Relaxed structures from a DFT study of interstitial H near the interface of amorphous Al2O3 on amorphous In3GaZn2O8

They can include metastable forms and reference structures, such as a clean host or a free molecule. Learned potentials proposed many of the starting structures, and made any amorphous part.

A periodic cell (Al52Ga10HIn30O158Zn20, charge +1), relaxed in HSE06:
271
Lattice="11 0 0 0 11 0 0 0 26.1985" pbc="T T T"
O 7.537 9.467 0.248
O 0.334 10.06 0.205
In 8.243 3.523 0.405
O 5.531 7.178 0.607
In 2.583 3.748 0.654
Zn 6.928 0.227 0.802
Zn 3.608 0.335 0.773
O 9.249 5.167 1.022
Ga 5.74 5.298 1.041
O 6 3.197 1.141
In 3.466 7.462 1.092
O 1.315 7.709 1.14
In 9.382 9.091 1.079
O 3.871 5.218 1.415
In 0.105 6.009 1.419
Zn 0.06 2.423 1.611
O 9.191 2.256 1.713
O 3.272 9.668 1.744
O 3.307 2.035 1.92
Zn 1.336 9.708 1.944
O 1.055 3.977 2.278
O 5.854 0.131 2.432
O 9.456 7.491 2.405
O 0.867 0.794 2.561
O 8.856 10.501 2.576
Zn 8.469 5.728 2.714
In 5.36 2.133 2.773
O 6.53 5.662 2.751
O 3.921 7.259 3.149
Zn 4.119 5.167 3.412
Ga 10.332 0.093 3.483
Ga 2.347 1.532 3.467
Zn 8.88 2.709 3.541
O 0.566 6.501 3.616
O 0.246 9.44 3.626
In 4.264 9.438 3.572
O 7.165 1.96 3.949
O 9.441 4.495 4.019
Ga 10.199 7.736 4.109
In 7.255 10.695 4.142
O 4.721 3.501 4.193
O 6.135 8.928 4.194
O 3.505 0.329 4.29
In 0.644 4.434 4.314
Zn 2.316 7.095 4.279
O 10.044 1.471 4.615
In 6.42 6.898 4.565
O 2.663 5.265 4.834
O 1.769 2.571 4.879
O 8.531 7.134 4.999
O 2.943 8.684 5.227
Zn 1.186 9.481 5.363
In 6.318 2.876 5.614
O 8.796 10.165 5.598
O 6.851 4.985 5.678
O 10.824 8.107 5.895
Zn 4.316 0.507 6.032
O 6.332 0.489 5.98
In 8.951 4.997 6.042
In 3.134 3.851 6.176
O 0.09 4.845 6.295
O 5.19 6.947 6.274
In 9.152 1.038 6.472
Zn 1.161 1.577 6.508
O 4.529 2.381 6.619
O 8.128 2.942 6.745
In 8.851 8.404 6.819
O 1.188 10.644 6.85
Zn 0.36 6.572 7.052
In 3.876 8.238 7.102
Zn 5.858 5.462 7.305
O 10.612 1.935 7.541
O 9.329 6.433 7.636
O 4.314 10.284 7.605
O 2.127 2.824 7.728
O 1.764 7.76 7.864
O 7.172 8.773 7.998
In 6.428 10.771 7.982
O 4.171 4.701 8.081
Ga 0.902 9.462 8.191
O 8.342 0.552 8.386
In 4.004 2.552 8.697
In 7.789 2.769 8.831
O 10.16 9.168 8.808
O 5.95 1.706 8.927
O 6.817 4.825 8.927
In 0.388 3.011 9.078
Zn 8.634 5.593 9.242
O 4.359 8.003 9.192
O 9.455 3.841 9.676
Zn 2.239 7.516 9.811
In 6.525 8.116 9.849
O 1.79 9.681 9.801
In 3.9 10.1 9.783
O 3.271 1.095 10.005
In 4.795 5.239 10.027
In 9.298 0.066 10.137
Ga 10.121 8.051 10.344
O 6 10.129 10.258
O 10.85 1.359 10.404
O 1.823 3.75 10.377
O 8.473 7.184 10.419
O 0.503 6.917 10.632
Zn 1.502 0.448 10.675
O 4.641 3.292 10.744
O 7.986 1.671 10.861
Zn 5.992 1.75 10.921
O 3.185 6.323 11.037
O 5.972 6.527 11.176
Ga 2.976 2.768 11.54
O 9.811 9.511 11.522
In 9.296 2.936 11.799
In 1.433 5.323 11.833
O 3.635 9.491 11.94
Zn 7.839 6.377 12.171
O 2.093 1.325 12.324
In 4.434 7.477 12.316
O 10.858 4.024 12.411
Zn 5.5 10.32 12.355
O 5.382 1.179 12.645
O 7.911 4.471 12.566
O 2.953 4.114 12.814
O 6.132 8.605 12.805
H 5.496 3.789 13.055
Ga 9.889 8.943 13.3
O 10.024 1.462 13.357
O 8.61 7.603 13.52
Ga 0.847 1.451 13.628
O 0.599 8.392 13.733
In 2.451 9.469 13.655
O 5.618 3.717 14.011
O 0.923 5.667 14.008
O 3.347 7.539 14.011
Al 10.975 4.224 14.137
Ga 6.034 1.633 14.278
Al 7.633 4.148 14.274
Zn 3.675 4.34 14.487
O 7.694 2.393 14.573
In 7.092 8.683 14.605
O 1.339 10.963 14.587
O 0.969 2.908 14.749
O 9.393 9.929 14.818
O 6.445 10.707 14.772
O 9.428 4.526 14.933
Al 0.749 7.095 14.937
In 9.169 1.064 15.263
O 7.222 5.594 15.321
O 3.059 9.388 15.724
O 10.184 7.251 15.825
Al 3.62 7.636 15.848
O 4.037 5.76 15.878
Al 8.929 5.976 15.888
O 5.617 7.691 15.927
O 5.276 1.6 16.028
O 1.904 6.89 16.226
O 3.016 3.541 16.297
Al 9.758 8.954 16.299
Al 1.827 10.531 16.288
Al 5.75 5.871 16.38
Al 6.202 0.122 16.477
Al 1.204 2.652 16.526
O 8.055 8.482 16.596
O 10.384 2.103 16.693
Al 2.341 5.215 16.727
O 7.91 0.397 16.894
O 2.041 1.158 16.901
O 0.273 9.726 16.938
Al 4.534 2.882 17.018
O 0.646 4.334 17.04
O 5.728 4.195 17.201
Al 9.778 3.602 17.437
O 5.489 9.828 17.407
O 8.88 5.17 17.464
Al 6.526 8.263 17.49
O 8.042 2.914 17.864
O 6.619 6.414 17.944
O 3.839 7.747 17.862
Al 7.263 4.491 18.093
O 2.579 10.268 18.212
Al 4.067 9.4 18.347
Al 7.933 1.275 18.418
O 4.17 2.071 18.505
O 2.534 5.319 18.47
Al 2.514 1.145 18.744
Al 0.819 9.642 18.681
O 1.414 2.605 18.82
Al 2.692 6.981 18.965
O 6.436 0.639 19.134
Al 1.095 4.399 19.12
O 10.196 3.529 19.21
O 1.314 8.024 19.168
O 6.799 8.548 19.243
O 10.145 9.127 19.29
O 9.333 0.935 19.429
O 0.022 5.783 19.454
O 0.789 0.24 19.565
Al 10.887 1.887 19.576
Al 7.196 6.822 19.697
O 7.49 4.791 19.853
Al 10.649 7.469 19.92
Al 5.052 1.574 19.996
Al 9.419 5.077 19.983
O 8.909 6.843 20.033
O 4.505 9.385 20.134
Al 6.351 10.006 20.288
Al 9.47 10.383 20.283
O 3.327 0.899 20.424
O 3.411 6.807 20.561
O 1.817 4.347 20.921
O 5.908 6.416 20.871
O 5.907 2.866 20.978
O 7.947 10.238 21.053
O 0.442 1.929 21.298
Al 6.111 4.666 21.334
Al 4.806 7.794 21.299
O 5.558 0.397 21.375
Al 0.943 0.214 21.487
Al 3.77 10.495 21.49
O 9.82 4.663 21.648
O 0.13 7.451 21.632
O 2.052 9.839 21.552
Al 2.924 5.53 21.664
O 10.394 10.438 21.753
O 6.144 8.824 21.947
Al 1.359 3.129 22.112
O 4.34 4.598 22.219
Al 6.499 1.702 22.317
Al 1.673 8.18 22.397
Al 0.089 5.783 22.539
O 3.603 8.303 22.582
Al 7.526 9.607 22.646
O 8.153 2.321 22.704
O 7.158 4.88 22.836
O 1.864 6.335 22.818
O 2.743 2.442 23.027
Al 8.801 4.133 22.997
O 0.617 4.078 23.347
O 3.962 10.94 23.289
O 1.006 0.435 23.439
Al 10.412 10.009 23.442
Al 4.128 3.419 23.527
O 8.938 8.92 23.465
O 6.997 0.104 23.55
O 5.566 2.4 23.693
O 9.776 5.906 23.767
Al 2.636 0.88 23.887
O 0.708 8.821 23.864
O 4.968 6.455 24.078
Al 6.512 5.779 24.24
Al 4.103 7.92 24.212
Al 8.548 1.544 24.269
Al 5.389 10.816 24.339
Al 9.202 7.399 24.414
O 9.815 0.335 24.567
O 9.33 3.372 24.612
O 7.51 7.133 24.837
O 5.347 9.113 24.808
Al 0.064 3.837 24.977
O 3.998 3.392 25.308
O 2.779 8.053 25.347
Al 0.52 0.596 25.358
O 2.337 0.612 25.558
O 7.447 1.797 25.648
Al 5.673 2.581 25.593
O 6.577 4.636 25.589
Al 0.978 8.409 25.623
O 5.176 0.763 25.829
O 10.218 7.785 25.793
Al 6.503 8.223 25.816
O 0.441 2.315 25.855
O 1.014 4.927 25.985

A periodic cell (Al52Ga10HIn30O158Zn20, charge -1), relaxed in HSE06:
271
Lattice="11 0 0 0 11 0 0 0 26.1985" pbc="T T T"
O 7.54 9.478 0.216
O 0.333 10.062 0.188
In 8.236 3.544 0.386
In 2.572 3.756 0.644
O 5.529 7.19 0.597
Zn 6.971 0.24 0.825
Zn 3.606 0.348 0.768
O 9.223 5.187 1.029
Ga 5.728 5.304 1.039
O 5.98 3.203 1.123
In 3.461 7.473 1.09
O 1.307 7.709 1.127
In 9.382 9.104 1.052
O 3.853 5.234 1.397
In 0.086 6.01 1.415
Zn 0.05 2.426 1.607
O 9.178 2.278 1.696
O 3.251 9.679 1.732
O 3.275 2.05 1.899
Zn 1.315 9.725 1.948
O 1.036 3.986 2.271
O 5.843 0.148 2.407
O 9.426 7.506 2.37
O 8.823 10.535 2.52
O 0.849 0.802 2.561
O 6.498 5.678 2.745
Zn 8.435 5.747 2.732
In 5.336 2.143 2.764
O 3.89 7.269 3.15
Zn 4.085 5.174 3.41
Ga 10.287 0.099 3.475
Ga 2.322 1.568 3.472
Zn 8.853 2.724 3.531
O 0.518 6.5 3.592
O 0.199 9.447 3.6
In 4.216 9.465 3.578
O 7.136 1.986 3.93
O 9.406 4.507 4.022
Ga 10.139 7.736 4.083
O 4.714 3.522 4.155
O 6.086 8.956 4.191
In 7.213 10.727 4.151
O 3.527 0.387 4.255
In 0.614 4.433 4.323
Zn 2.263 7.104 4.26
O 10.016 1.489 4.592
In 6.347 6.913 4.583
O 2.624 5.277 4.822
O 1.745 2.59 4.889
O 8.459 7.141 4.944
O 2.833 8.733 5.169
Zn 1.062 9.488 5.396
O 8.791 10.185 5.536
In 6.292 2.905 5.617
O 6.797 5.02 5.707
O 10.724 8.099 5.855
O 6.331 0.543 5.981
Zn 4.307 0.583 6.02
In 8.904 4.972 6.064
In 3.098 3.958 6.268
O 0.052 4.871 6.289
O 5.081 6.977 6.264
In 9.148 1.04 6.469
Zn 1.155 1.598 6.54
O 4.497 2.448 6.605
O 8.117 2.947 6.717
In 8.769 8.405 6.779
O 1.023 10.655 6.872
In 3.756 8.324 7.044
Zn 0.263 6.594 7.076
Zn 5.817 5.517 7.348
O 10.582 2.006 7.523
O 4.254 10.363 7.539
O 9.246 6.433 7.624
O 2.106 2.847 7.749
O 1.603 7.798 7.845
O 7.085 8.796 7.888
In 6.378 10.792 8.009
O 4.156 4.738 8.086
Ga 0.799 9.485 8.26
O 8.339 0.546 8.378
In 4.024 2.624 8.713
In 7.828 2.73 8.842
O 5.946 1.714 8.938
O 6.857 4.71 8.918
O 10.061 9.147 8.89
In 0.371 3.029 9.103
O 4.018 8.162 9.1
Zn 8.612 5.582 9.282
In 6.277 7.963 9.646
O 9.47 3.836 9.706
Zn 2.246 7.492 9.795
O 1.681 9.786 9.838
In 3.809 10.169 9.789
O 3.227 1.165 9.986
In 5.018 5.324 10.107
O 5.93 10.059 10.149
In 9.265 0.012 10.157
O 10.779 1.377 10.421
O 1.797 3.775 10.399
Ga 10.091 7.997 10.431
O 8.526 7.029 10.568
Zn 1.457 0.525 10.707
O 4.644 3.337 10.712
O 0.556 6.937 10.682
O 7.988 1.652 10.883
Zn 5.985 1.819 10.948
O 3.257 6.317 11.042
Ga 2.994 2.824 11.537
O 9.804 9.487 11.582
In 9.365 2.857 11.854
In 1.448 5.329 11.88
O 3.674 9.465 11.948
O 5.88 5.732 12.19
O 2.134 1.359 12.327
Zn 7.925 6.287 12.306
Zn 5.583 10.237 12.264
In 4.472 7.389 12.367
O 10.933 3.939 12.501
O 5.437 1.094 12.625
H 5.755 4.915 12.712
O 6.204 8.482 12.685
O 8.172 4.399 12.791
O 2.934 4.115 12.858
O 10.1 1.388 13.384
Ga 9.934 8.937 13.352
O 8.682 7.573 13.618
Ga 0.918 1.461 13.655
In 2.511 9.453 13.655
O 0.643 8.395 13.796
O 0.873 5.676 14.032
O 3.365 7.529 14.043
Ga 6.006 1.721 14.233
O 5.701 3.651 14.162
Al 0.005 4.19 14.228
Al 7.488 4.031 14.358
Zn 3.873 4.264 14.439
O 7.749 2.286 14.609
In 7.092 8.602 14.563
O 1.423 10.955 14.587
O 6.455 10.575 14.722
O 1.02 2.877 14.814
O 9.457 9.915 14.87
Al 0.79 7.087 14.987
In 9.247 1.025 15.29
O 9.609 4.386 15.335
O 7.316 5.526 15.415
O 3.116 9.363 15.759
O 4.091 5.73 15.882
O 10.248 7.226 15.912
Al 3.662 7.607 15.857
O 5.663 7.646 15.925
O 5.308 1.518 16.014
Al 8.986 5.961 16.014
O 3.088 3.495 16.306
O 1.964 6.854 16.254
Al 9.79 8.928 16.331
Al 1.875 10.504 16.278
Al 6.248 0.048 16.389
Al 5.791 5.824 16.403
Al 1.288 2.618 16.58
O 8.101 8.416 16.616
Al 2.447 5.172 16.713
O 10.47 2.031 16.765
O 7.934 0.342 16.885
O 2.126 1.113 16.905
O 0.326 9.707 16.94
Al 4.599 2.824 16.995
O 0.743 4.319 17.068
Al 9.825 3.636 17.269
O 5.753 4.162 17.254
O 5.545 9.805 17.41
Al 6.567 8.238 17.489
O 8.922 5.213 17.638
O 8.083 2.904 17.787
O 3.89 7.726 17.87
O 6.625 6.398 17.97
Al 7.294 4.456 18.118
Al 4.114 9.382 18.331
O 2.624 10.242 18.25
Al 7.96 1.269 18.372
O 4.223 2.027 18.496
O 2.602 5.296 18.469
Al 2.571 1.118 18.733
Al 0.861 9.628 18.674
O 1.476 2.579 18.787
Al 2.719 6.963 18.946
Al 1.119 4.385 19.049
O 10.246 3.524 19.127
O 6.489 0.64 19.161
O 1.344 8.012 19.168
O 6.833 8.538 19.251
O 10.17 9.118 19.272
O 9.348 0.928 19.406
O 0.077 5.784 19.445
O 0.805 0.227 19.539
Al 10.908 1.883 19.489
Al 7.22 6.81 19.697
O 7.488 4.755 19.876
Al 9.456 5.059 19.877
Al 10.67 7.459 19.9
Al 5.087 1.559 19.991
O 8.935 6.824 20.015
O 4.542 9.381 20.133
Al 6.384 10.009 20.27
Al 9.489 10.381 20.257
O 3.349 0.897 20.432
O 3.434 6.808 20.553
O 1.838 4.335 20.897
O 5.933 6.415 20.878
O 5.911 2.856 20.985
O 7.975 10.228 21.052
O 0.454 1.927 21.244
Al 6.138 4.659 21.316
Al 4.829 7.793 21.29
Al 0.96 0.218 21.436
O 5.578 0.385 21.381
O 2.068 9.841 21.541
Al 3.791 10.486 21.482
O 9.828 4.66 21.587
Al 2.937 5.519 21.634
O 0.136 7.461 21.617
O 10.417 10.436 21.727
O 6.162 8.816 21.964
Al 1.361 3.122 22.073
O 4.352 4.597 22.211
Al 6.508 1.7 22.311
Al 1.683 8.176 22.377
Al 0.089 5.777 22.482
O 3.613 8.303 22.573
Al 7.543 9.611 22.641
O 8.163 2.319 22.691
O 7.17 4.873 22.831
O 1.867 6.324 22.786
O 2.741 2.44 23.012
Al 8.823 4.141 22.956
O 0.607 4.063 23.315
O 3.97 10.939 23.283
O 1.004 0.436 23.422
Al 10.44 10.023 23.417
Al 4.13 3.414 23.509
O 8.962 8.93 23.453
O 7.01 0.106 23.552
O 5.569 2.396 23.688
O 9.776 5.908 23.718
O 0.725 8.823 23.849
Al 2.635 0.875 23.867
O 4.978 6.459 24.073
Al 6.522 5.782 24.225
Al 4.109 7.922 24.203
Al 8.548 1.548 24.259
Al 5.397 10.819 24.336
Al 9.214 7.401 24.384
O 9.82 0.343 24.551
O 9.33 3.383 24.593
O 7.519 7.142 24.815
O 5.345 9.117 24.803
Al 0.066 3.831 24.951
Al 0.523 0.599 25.344
O 3.993 3.396 25.291
O 2.782 8.049 25.338
O 2.337 0.611 25.541
O 7.449 1.804 25.64
Al 5.663 2.574 25.587
O 6.58 4.655 25.586
Al 0.981 8.408 25.61
O 5.174 0.767 25.821
O 0.439 2.316 25.843
O 10.224 7.781 25.768
Al 6.506 8.225 25.802
O 0.998 4.926 25.968

A periodic cell (Al52Ga10HIn30O158Zn20, net moment 1 μB), relaxed in HSE06:
271
Lattice="11 0 0 0 11 0 0 0 26.1985" pbc="T T T"
O 7.533 9.471 0.24
O 0.329 10.059 0.201
In 8.241 3.538 0.387
O 5.527 7.185 0.603
In 2.58 3.757 0.653
Zn 6.933 0.235 0.803
Zn 3.597 0.347 0.772
O 9.236 5.185 1.022
Ga 5.736 5.304 1.043
O 5.986 3.206 1.131
In 3.462 7.475 1.096
O 1.309 7.71 1.135
In 9.379 9.097 1.071
O 3.863 5.231 1.411
In 0.101 6.007 1.421
Zn 0.055 2.424 1.611
O 9.182 2.279 1.703
O 3.264 9.678 1.747
O 3.293 2.046 1.916
Zn 1.325 9.719 1.953
O 1.042 3.989 2.275
O 5.857 0.154 2.426
O 9.456 7.504 2.403
O 0.858 0.801 2.567
O 8.854 10.517 2.56
Zn 8.459 5.747 2.72
In 5.358 2.151 2.775
O 6.521 5.679 2.753
O 3.902 7.272 3.155
Zn 4.111 5.184 3.417
Ga 10.316 0.097 3.5
Ga 2.336 1.55 3.475
Zn 8.87 2.734 3.532
O 0.56 6.51 3.617
In 4.24 9.446 3.591
O 0.244 9.451 3.64
O 7.159 1.992 3.953
O 9.43 4.516 4.027
Ga 10.194 7.746 4.112
In 7.243 10.72 4.141
O 4.729 3.526 4.178
O 6.124 8.945 4.183
O 3.499 0.347 4.286
In 0.638 4.442 4.323
Zn 2.303 7.109 4.302
O 10.038 1.501 4.602
In 6.407 6.916 4.586
O 2.656 5.277 4.837
O 1.765 2.589 4.889
O 8.521 7.156 4.996
O 2.919 8.705 5.24
Zn 1.162 9.498 5.406
In 6.3 2.907 5.627
O 8.811 10.2 5.566
O 6.831 5.025 5.715
O 10.806 8.117 5.901
Zn 4.303 0.53 6.037
O 6.324 0.519 5.966
In 8.941 5.009 6.058
In 3.119 3.912 6.233
O 0.085 4.881 6.296
O 5.172 6.993 6.292
In 9.149 1.078 6.465
Zn 1.169 1.596 6.532
O 4.501 2.407 6.605
O 8.111 2.982 6.76
In 8.84 8.433 6.81
O 1.141 10.659 6.899
Zn 0.342 6.598 7.081
In 3.869 8.288 7.136
Zn 5.845 5.524 7.353
O 10.602 2.016 7.51
O 4.3 10.318 7.603
O 2.116 2.85 7.75
O 9.31 6.452 7.65
O 1.751 7.779 7.89
O 7.197 8.834 7.997
In 6.419 10.816 7.978
O 4.175 4.721 8.092
Ga 0.906 9.479 8.26
O 8.36 0.582 8.37
In 4.001 2.558 8.703
O 5.966 1.761 8.887
In 7.807 2.777 8.864
O 10.157 9.166 8.867
O 6.79 4.878 9.009
In 0.376 3.03 9.095
Zn 8.626 5.616 9.263
O 4.351 8.074 9.251
O 9.451 3.864 9.702
Zn 2.254 7.516 9.831
In 6.537 8.239 9.891
O 1.795 9.667 9.875
In 3.924 10.125 9.874
O 3.235 1.08 9.96
In 9.288 0.048 10.132
In 4.87 5.198 10.091
O 6.032 10.294 10.2
O 10.838 1.355 10.385
O 1.805 3.771 10.396
Ga 10.114 8.037 10.401
O 8.451 7.153 10.498
Zn 1.495 0.471 10.682
O 4.613 3.229 10.712
O 0.513 6.909 10.67
Zn 5.982 1.554 10.883
O 7.999 1.654 10.863
O 3.237 6.32 11.019
Ga 2.981 2.804 11.559
O 9.815 9.509 11.556
In 9.323 2.875 11.849
In 1.416 5.314 11.864
O 5.86 5.761 11.996
O 3.74 9.508 12.039
Zn 7.932 6.313 12.237
O 2.119 1.342 12.322
In 4.456 7.41 12.338
O 10.914 3.926 12.472
O 6.261 8.435 12.541
H 5.787 4.965 12.568
O 5.404 1.173 12.676
O 8.141 4.453 12.71
Zn 5.548 10.27 12.716
O 2.933 4.136 12.843
Ga 9.932 8.972 13.333
O 10.061 1.384 13.35
O 8.717 7.564 13.548
Ga 0.883 1.451 13.635
In 2.478 9.446 13.674
O 0.631 8.387 13.767
O 0.856 5.672 14.006
O 3.381 7.514 14.034
O 5.731 3.877 14.141
Ga 5.932 2.023 14.174
Al 10.973 4.196 14.196
Al 7.618 4.143 14.356
Zn 3.851 4.402 14.418
In 7.099 8.428 14.544
O 7.72 2.36 14.552
O 6.33 10.346 14.637
O 1.376 10.952 14.584
O 0.974 2.877 14.786
O 9.436 9.92 14.854
Al 0.763 7.081 14.963
In 9.192 1.046 15.248
O 9.495 4.433 15.179
O 7.313 5.643 15.386
O 3.074 9.357 15.745
O 5.263 1.534 15.891
O 4.064 5.737 15.909
O 10.233 7.233 15.892
Al 3.637 7.604 15.867
O 5.631 7.637 15.923
Al 8.981 5.976 16.02
Al 6.156 0.01 16.244
O 1.934 6.846 16.229
O 3.048 3.502 16.289
Al 9.771 8.935 16.32
Al 1.839 10.506 16.282
Al 5.778 5.818 16.397
Al 1.247 2.62 16.55
O 8.088 8.396 16.605
O 10.417 2.037 16.72
Al 2.398 5.167 16.715
O 7.825 0.361 16.779
O 2.088 1.121 16.891
O 0.295 9.708 16.941
Al 4.565 2.815 16.955
O 0.679 4.309 17.048
O 5.754 4.138 17.203
Al 9.788 3.587 17.351
O 5.507 9.817 17.372
Al 6.542 8.248 17.477
O 8.898 5.168 17.598
O 8.054 2.873 17.803
O 3.86 7.732 17.862
O 6.604 6.384 17.963
Al 7.267 4.433 18.12
O 2.597 10.242 18.228
Al 7.911 1.215 18.324
Al 4.095 9.39 18.33
O 4.22 2.003 18.454
O 2.558 5.294 18.464
Al 2.549 1.118 18.721
Al 0.837 9.617 18.677
O 1.44 2.572 18.784
Al 2.703 6.959 18.95
Al 1.097 4.373 19.076
O 6.47 0.608 19.162
O 10.21 3.498 19.161
O 1.322 7.998 19.162
O 6.806 8.537 19.233
O 9.325 0.884 19.345
O 10.15 9.1 19.271
O 0.039 5.763 19.445
O 0.787 0.214 19.547
Al 10.883 1.855 19.509
Al 7.195 6.807 19.688
O 7.476 4.744 19.871
Al 9.425 5.048 19.918
Al 10.65 7.445 19.903
Al 5.077 1.548 19.974
O 8.909 6.815 20.013
O 4.52 9.376 20.126
Al 6.364 10.001 20.276
Al 9.469 10.364 20.253
O 3.341 0.897 20.407
O 3.418 6.795 20.551
O 1.822 4.323 20.898
O 5.914 6.407 20.871
O 5.894 2.849 20.973
O 7.957 10.219 21.052
O 0.433 1.915 21.253
Al 6.116 4.652 21.322
Al 4.809 7.784 21.293
O 5.557 0.381 21.38
Al 0.939 0.205 21.452
O 2.058 9.838 21.541
Al 3.778 10.492 21.476
O 9.813 4.653 21.61
Al 2.921 5.511 21.641
O 0.124 7.449 21.617
O 10.394 10.426 21.729
O 6.147 8.81 21.952
Al 1.345 3.111 22.082
O 4.337 4.589 22.213
Al 6.492 1.695 22.307
Al 1.671 8.169 22.383
Al 0.077 5.772 22.503
O 3.599 8.29 22.575
Al 7.527 9.6 22.643
O 8.147 2.313 22.693
O 7.155 4.869 22.832
O 1.854 6.318 22.792
O 2.729 2.43 23.013
Al 8.803 4.128 22.97
O 0.601 4.059 23.323
O 3.956 10.932 23.283
O 0.991 0.427 23.424
Al 10.42 10.012 23.422
Al 4.117 3.406 23.513
O 8.945 8.92 23.458
O 6.998 0.099 23.55
O 5.557 2.39 23.687
O 9.77 5.904 23.738
Al 2.622 0.867 23.871
O 0.71 8.816 23.853
O 4.968 6.455 24.075
Al 6.512 5.778 24.229
Al 4.101 7.919 24.206
Al 8.535 1.536 24.259
Al 5.384 10.818 24.334
Al 9.205 7.397 24.399
O 9.808 0.333 24.556
O 9.324 3.373 24.598
O 7.51 7.136 24.825
O 5.342 9.114 24.803
Al 0.061 3.827 24.96
O 3.989 3.392 25.297
O 2.777 8.052 25.344
Al 0.51 0.593 25.351
O 2.327 0.606 25.545
O 7.44 1.802 25.642
Al 5.663 2.581 25.588
O 6.575 4.644 25.585
Al 0.975 8.408 25.616
O 5.168 0.764 25.825
O 0.429 2.31 25.849
O 10.216 7.783 25.782
Al 6.502 8.224 25.808
O 1.004 4.92 25.973
